Relaxed surfaces of BN (R3m)

Miller indices refer to the conventional cell with roughly a = 2.5 Å, c = 10.3 Å. A slab's termination, or an adsorbate's site, needn't be the most stable one. Unless it was free, the lattice is the bulk crystal's, which may come from another functional.

A (0001) slab (5 B and 5 N atoms), relaxed in r2SCAN with the first 2 atoms held:
10
Lattice="2.5007 0 0 -1.2503 2.1657 0 0 0 26.9125" pbc="T T F"
B 1.25 0.722 13.457
N 0 1.444 13.455
B 0 0 6.588
N 1.25 0.722 6.586
N 0 0 10.021
B 0 1.444 10.021
B 0 0 16.89
N 1.25 0.722 16.889
N 0 0 20.323
B 0 1.444 20.322

A (11-20) slab (14 B and 14 N atoms), relaxed in r2SCAN:
28
Lattice="3.724 0 0 -1.6792 3.9926 0 0 0 29.4345" pbc="T T F"
N -0.562 1.352 6.512
B -0.062 0.212 6.872
B -0.817 1.968 7.769
N -1.369 3.31 7.848
N -0.552 1.32 9.077
B -1.666 3.985 9.114
B 2.891 1.977 10.332
N 2.331 3.308 10.349
N 3.163 1.31 11.587
B 2.045 3.972 11.596
B 2.88 1.973 12.839
N 2.318 3.303 12.844
N 3.155 1.306 14.09
B 2.038 3.968 14.094
B 2.877 1.972 15.341
N 2.316 3.302 15.344
N 3.158 1.307 16.59
B 2.04 3.969 16.595
B 2.884 1.976 17.838
N 2.324 3.306 17.847
N 3.17 1.311 19.086
B 2.052 3.973 19.102
B -0.826 1.989 20.32
N -1.391 3.316 20.357
N -0.53 1.314 21.586
B -1.657 3.964 21.665
B -0.902 2.208 22.563
N -1.401 3.348 22.923

A (01-18) slab (30 B and 30 N atoms), relaxed in r2SCAN with the first 30 atoms held:
60
Lattice="5.0014 0 0 0 6.7183 0 0 0 29.7783" pbc="T T F"
B 0 5.99 11.016
B 2.501 5.99 11.016
N 0 4.748 11.753
N 2.501 4.748 11.753
B 1.25 4.129 12.123
B 3.751 4.129 12.123
N 1.25 2.887 12.859
N 3.751 2.887 12.859
B 0 2.267 13.229
B 2.501 2.267 13.229
N 0 1.025 13.966
N 2.501 1.025 13.966
B 1.25 0.405 14.336
B 3.751 0.405 14.336
N 1.25 5.882 15.072
N 3.751 5.882 15.072
B 0 5.262 15.442
B 2.501 5.262 15.442
N 0 4.02 16.179
N 2.501 4.02 16.179
B 1.25 3.4 16.549
B 3.751 3.4 16.549
N 1.25 2.159 17.285
N 3.751 2.159 17.285
B 0 1.539 17.656
B 2.501 1.539 17.656
N 0 0.297 18.392
N 2.501 0.297 18.392
B 1.25 6.395 18.762
B 3.751 6.395 18.762
B 1.25 6.337 6.981
N 0.09 5.518 7.347
N 2.411 5.518 7.348
B 3.751 4.989 7.668
B 1.25 4.742 7.77
N 3.751 3.688 8.41
N 1.25 3.549 8.469
B 2.529 2.996 8.815
B 4.973 2.996 8.815
N 2.514 1.763 9.551
N 4.988 1.763 9.551
B 1.25 1.147 9.914
B 3.751 1.13 9.926
N 1.25 6.614 10.635
N 3.751 6.605 10.642
N 3.751 5.148 19.479
N 1.25 5.15 19.484
B 2.501 4.532 19.861
B 5.001 4.532 19.862
N 0.001 3.276 20.569
N 2.499 3.283 20.581
B 1.25 2.648 20.938
B 3.751 2.662 20.945
N 1.25 1.394 21.649
N 3.751 1.415 21.663
B 4.982 0.741 21.99
B 2.519 0.774 22.05
N 4.993 6.164 22.608
N 2.509 6.258 22.778
B 1.246 5.904 22.956

A (01-18) slab (30 B and 30 N atoms), relaxed in r2SCAN with the first 30 atoms held:
60
Lattice="5.0014 0 0 0 6.7183 0 0 0 29.7783" pbc="T T F"
B 0 5.99 11.016
B 2.501 5.99 11.016
N 0 4.748 11.753
N 2.501 4.748 11.753
B 1.25 4.129 12.123
B 3.751 4.129 12.123
N 1.25 2.887 12.859
N 3.751 2.887 12.859
B 0 2.267 13.229
B 2.501 2.267 13.229
N 0 1.025 13.966
N 2.501 1.025 13.966
B 1.25 0.405 14.336
B 3.751 0.405 14.336
N 1.25 5.882 15.072
N 3.751 5.882 15.072
B 0 5.262 15.442
B 2.501 5.262 15.442
N 0 4.02 16.179
N 2.501 4.02 16.179
B 1.25 3.4 16.549
B 3.751 3.4 16.549
N 1.25 2.159 17.285
N 3.751 2.159 17.285
B 0 1.539 17.656
B 2.501 1.539 17.656
N 0 0.297 18.392
N 2.501 0.297 18.392
B 1.25 6.395 18.762
B 3.751 6.395 18.762
B 1.25 6.338 6.979
N 0.09 5.52 7.35
N 2.411 5.52 7.35
B 3.751 4.992 7.67
B 1.25 4.744 7.773
N 3.751 3.69 8.412
N 1.25 3.552 8.472
B 2.529 2.997 8.816
B 4.973 2.997 8.816
N 2.514 1.763 9.55
N 4.988 1.763 9.55
B 1.25 1.146 9.913
B 3.751 1.13 9.925
N 1.25 6.614 10.635
N 3.751 6.605 10.641
N 3.751 5.149 19.482
N 1.25 5.152 19.486
B 0 4.533 19.864
B 2.501 4.533 19.864
N 0.002 3.282 20.579
N 2.5 3.282 20.579
B 1.251 2.65 20.943
B 3.751 2.665 20.95
N 1.251 1.397 21.657
N 3.752 1.42 21.668
B 2.521 0.763 22.028
B 4.982 0.763 22.028
N 2.508 6.223 22.71
N 4.995 6.223 22.71
B 1.251 5.89 22.967

A (11-26) slab (15 B and 15 N atoms), relaxed in r2SCAN with the first 10 atoms held:
30
Lattice="4.3313 0 0 1.4438 4.247 0 0 0 27.3295" pbc="T T F"
N 2.166 0.565 11.643
B 3.609 0.566 11.644
N 1.444 4.076 12.654
B 2.888 4.077 12.655
N 3.609 3.339 13.664
B 5.053 3.341 13.665
N 1.444 2.603 14.675
B 2.888 2.604 14.676
B 0.722 1.868 15.686
N 3.609 1.867 15.686
N 2.845 0.103 6.565
B 5.529 4.11 6.854
N 2.173 3.535 7.629
B 3.622 3.572 7.561
B 1.436 2.767 8.637
N 4.325 2.788 8.604
N 2.166 2.037 9.63
B 3.61 2.044 9.615
B 1.442 1.3 10.636
N 4.33 1.302 10.629
N 1.443 1.13 16.7
B 2.886 1.136 16.695
B 0.723 0.388 17.713
N 3.61 0.399 17.702
N 2.881 3.884 18.719
B 4.323 3.919 18.696
N 5.063 3.147 19.701
B 2.182 3.093 19.757
B 4.088 2.563 20.468
N 2.848 2.301 20.744
